Relaxed structures: P-4m2 AlInP2(100) [zincblende (110)] on I4/mmm Ba2ZrO4(001)

3 cells of AlInP2(100) on 4 of Ba2ZrO4(001), with [001] along [1-10]; the film is strained by +4.0% and −1.4% in the plane and −1.2% along its normal. The learned potential PET-MAD placed the film on the substrate, for up to three pairs of terminations. DFT then relaxed up to 6 Å on each side of the interface, with the rest of the substrate held and the rest of the film rigid, and the same atoms of each slab alone.

The strained slab of P-4m2 AlInP2(100) [zincblende (110)] alone (15 Al, 15 In and 30 P atoms), relaxed in r2SCAN+rVV10:
60
Lattice="4.1816 4.1816 0 -8.3632 8.3632 0 0 0 32" pbc="T T F"
P 0.884 5.588 6.918
P -1.904 8.376 6.918
P -4.692 11.164 6.918
Al 3.024 4.94 7.605
Al 0.236 7.728 7.604
Al -2.552 10.515 7.604
In -0.177 4.529 9
In -2.964 7.316 8.999
In -5.752 10.104 9
P 0.084 2.002 9.159
P -2.703 4.789 9.159
P -5.491 7.577 9.159
Al -0.895 1.024 11.123
Al -3.683 3.812 11.123
P 0.926 5.633 11.066
Al -6.471 6.599 11.123
P -1.862 8.421 11.066
P -4.65 11.208 11.066
P 0.064 1.988 13.074
In -0.192 4.52 13.073
P -2.724 4.776 13.074
In -2.98 7.308 13.073
P -5.511 7.564 13.074
In -5.768 10.095 13.073
P 0.95 5.647 15.05
P -1.838 8.434 15.05
P -4.626 11.222 15.05
Al -0.884 1.03 15.05
Al -3.672 3.817 15.05
Al -6.459 6.605 15.05
P 0.064 1.988 17.026
In -0.192 4.52 17.025
P -2.724 4.776 17.026
In -2.98 7.308 17.025
P -5.511 7.564 17.026
In -5.768 10.095 17.025
Al -0.884 1.03 19.003
Al -3.672 3.817 19.003
P 0.95 5.647 19.002
Al -6.459 6.605 19.003
P -1.838 8.434 19.002
P -4.626 11.222 19.002
In -0.197 4.501 20.945
In -2.985 7.288 20.945
In -5.772 10.076 20.945
P 0.048 1.957 20.991
P -2.74 4.745 20.991
P -5.528 7.532 20.991
Al -0.896 1.004 23.013
Al -3.684 3.792 23.013
P 0.936 5.625 22.972
Al -6.472 6.58 23.013
P -1.851 8.413 22.972
P -4.639 11.201 22.972
In -0.488 4.209 24.466
In -3.276 6.997 24.466
In -6.063 9.784 24.466
P -0.056 1.851 25.06
P -2.844 4.639 25.06
P -5.631 7.427 25.06

The interface (15 Al, 24 Ba, 15 In, 48 O, 30 P and 12 Zr atoms), relaxed in r2SCAN+rVV10:
144
Lattice="4.1816 4.1816 0 -8.3632 8.3632 0 0 0 51.84" pbc="T T F"
O -0.012 4.186 6.721
O 4.17 4.186 6.721
O -4.193 8.367 6.721
O -0.012 8.367 6.721
Ba -2.087 2.093 6.84
Ba 2.094 2.093 6.84
Ba -6.269 6.275 6.84
Ba -2.087 6.275 6.84
Zr -0.003 0.002 8.786
O -0.007 2.093 8.791
Zr -4.185 4.184 8.786
O -2.095 4.179 8.789
Zr -0.003 4.184 8.786
O 2.086 4.179 8.789
O -4.188 6.275 8.791
O -0.007 6.275 8.791
O -6.277 8.36 8.789
Zr -4.185 8.366 8.786
O -2.095 8.36 8.789
O -4.188 10.457 8.791
Ba 2.088 2.091 10.794
Ba -2.094 6.273 10.794
Ba 2.088 6.273 10.794
Ba -2.094 10.454 10.794
O -0.005 0.008 10.936
O -4.187 4.19 10.936
O -0.005 4.19 10.936
O -4.187 8.371 10.936
O -2.091 2.091 13.399
O 2.091 2.091 13.399
O -6.272 6.272 13.399
O -2.091 6.272 13.399
Ba 0 0 13.535
Ba -4.182 4.182 13.535
Ba 0 4.182 13.535
Ba -4.182 8.363 13.535
Zr -2.091 2.091 15.517
O 0 2.091 15.517
Zr 2.091 2.091 15.517
O -2.091 4.182 15.517
O 2.091 4.182 15.517
Zr -6.272 6.272 15.517
O -4.182 6.272 15.517
Zr -2.091 6.272 15.517
O 0 6.272 15.517
O -6.272 8.363 15.517
O -2.091 8.363 15.517
O -4.182 10.454 15.517
Ba 0 0 17.5
Ba -4.182 4.182 17.5
Ba 0 4.182 17.5
Ba -4.182 8.363 17.5
O -2.091 2.091 17.636
O 2.091 2.091 17.636
O -6.272 6.272 17.636
O -2.091 6.272 17.636
O -0.094 8.259 20.035
O 0.213 4.16 20.093
O -4.204 8.567 20.13
Ba -2.063 6.323 20.239
Ba 2.069 6.261 20.239
O -4.22 12.439 20.233
Ba -2.096 10.431 20.251
Ba -6.25 10.456 20.283
O -2.07 4.178 21.983
O -4.179 6.286 21.987
O 0.025 2.066 22.233
Zr -4.153 4.209 22.171
Zr 0.004 4.192 22.241
O 0.025 6.279 22.239
Zr -8.345 8.371 22.251
O -6.289 8.367 22.328
Zr -4.172 8.368 22.303
O -2.077 8.404 22.254
O 2.129 4.189 22.473
O -4.185 10.487 22.56
Ba -2.098 2.209 24.195
O -0.279 4.079 24.226
O -3.981 4.346 24.2
Ba -6.13 6.234 24.233
Ba -2.085 6.248 24.26
O -4.182 7.967 24.262
Ba 2.031 2.176 24.378
O 0.175 0.345 24.779
In -0.066 0.126 26.88
P 1.611 4.652 27.074
P -3.938 10.168 27.066
P -1.177 7.427 27.242
In 1.193 6.984 27.756
In -1.619 9.785 27.807
P 1.148 1.366 28.913
Al 0.832 3.725 29.082
Al -4.862 9.41 29.087
P -1.536 4.205 29.191
Al -2.049 6.531 29.221
P -4.377 7.046 29.215
In 0.098 0.314 31.025
P 1.724 4.673 31.117
P -3.906 10.304 31.117
In -2.715 3.022 31.168
In -5.559 5.854 31.183
P -1.067 7.506 31.171
P 1.196 1.407 33.104
Al 0.756 3.759 33.105
P -1.592 4.194 33.104
Al -2.032 6.546 33.105
P -4.38 6.982 33.104
Al -4.82 9.334 33.105
In 0.054 0.28 35.08
In -2.734 3.067 35.08
P 1.704 4.718 35.08
In -5.522 5.855 35.08
P -1.084 7.505 35.08
P -3.872 10.293 35.08
P 1.196 1.407 37.056
Al 0.756 3.759 37.057
P -1.592 4.194 37.056
Al -2.032 6.546 37.057
P -4.38 6.982 37.056
Al -4.82 9.334 37.057
In 0.054 0.28 39.032
In -2.734 3.067 39.032
P 1.704 4.718 39.032
In -5.522 5.855 39.032
P -1.084 7.505 39.032
P -3.872 10.293 39.032
P 1.173 1.393 41.035
Al 0.741 3.749 40.981
P -1.615 4.181 41.035
Al -2.046 6.537 40.981
P -4.402 6.968 41.035
Al -4.834 9.325 40.981
P 1.723 4.727 42.939
P -1.065 7.514 42.939
P -3.853 10.302 42.939
In 0.067 0.282 43.094
In -2.721 3.069 43.094
In -5.509 5.857 43.094
Al 0.484 3.49 44.5
Al -2.304 6.278 44.5
Al -5.091 9.066 44.5
P 1.129 1.347 45.167
P -1.658 4.134 45.167
P -4.446 6.922 45.167

The strained slab of P-4m2 AlInP2(100) [zincblende (110)] alone (15 Al, 15 In and 30 P atoms), relaxed in r2SCAN+rVV10:
60
Lattice="4.1816 4.1816 0 -8.3632 8.3632 0 0 0 32" pbc="T T F"
P 1.63 4.62 6.938
P -1.158 7.407 6.937
P -3.945 10.195 6.937
In 3.994 4.195 7.519
In 1.205 6.983 7.519
In -1.582 9.77 7.519
P 1.23 1.431 9.023
Al 0.796 3.785 8.986
P -1.558 4.218 9.024
Al -1.992 6.573 8.986
P -4.346 7.006 9.024
Al -4.779 9.36 8.986
In 0.091 0.295 11.039
In -2.697 3.083 11.04
P 1.732 4.724 11.014
In -5.484 5.87 11.039
P -1.055 7.512 11.014
P -3.843 10.3 11.014
P 1.235 1.436 12.998
Al 0.795 3.788 12.999
P -1.553 4.224 12.998
Al -1.993 6.576 12.999
P -4.341 7.012 12.998
Al -4.781 9.364 12.999
In 0.093 0.31 14.974
In -2.695 3.097 14.974
P 1.743 4.748 14.974
In -5.483 5.885 14.974
P -1.045 7.535 14.974
P -3.833 10.323 14.974
P 1.235 1.436 16.95
Al 0.795 3.788 16.951
P -1.553 4.224 16.95
Al -1.993 6.576 16.951
P -4.341 7.012 16.95
Al -4.781 9.364 16.951
In 0.093 0.31 18.926
In -2.695 3.097 18.926
P 1.743 4.748 18.927
In -5.483 5.885 18.926
P -1.045 7.535 18.927
P -3.833 10.323 18.927
P 1.212 1.423 20.929
Al 0.78 3.779 20.875
P -1.575 4.21 20.929
Al -2.007 6.567 20.875
P -4.363 6.998 20.929
Al -4.795 9.355 20.875
P 1.762 4.757 22.833
P -1.026 7.544 22.833
P -3.814 10.332 22.833
In 0.106 0.311 22.988
In -2.682 3.099 22.988
In -5.47 5.887 22.988
Al 0.523 3.52 24.394
Al -2.264 6.308 24.394
Al -5.052 9.096 24.394
P 1.168 1.376 25.062
P -1.619 4.164 25.062
P -4.407 6.952 25.062
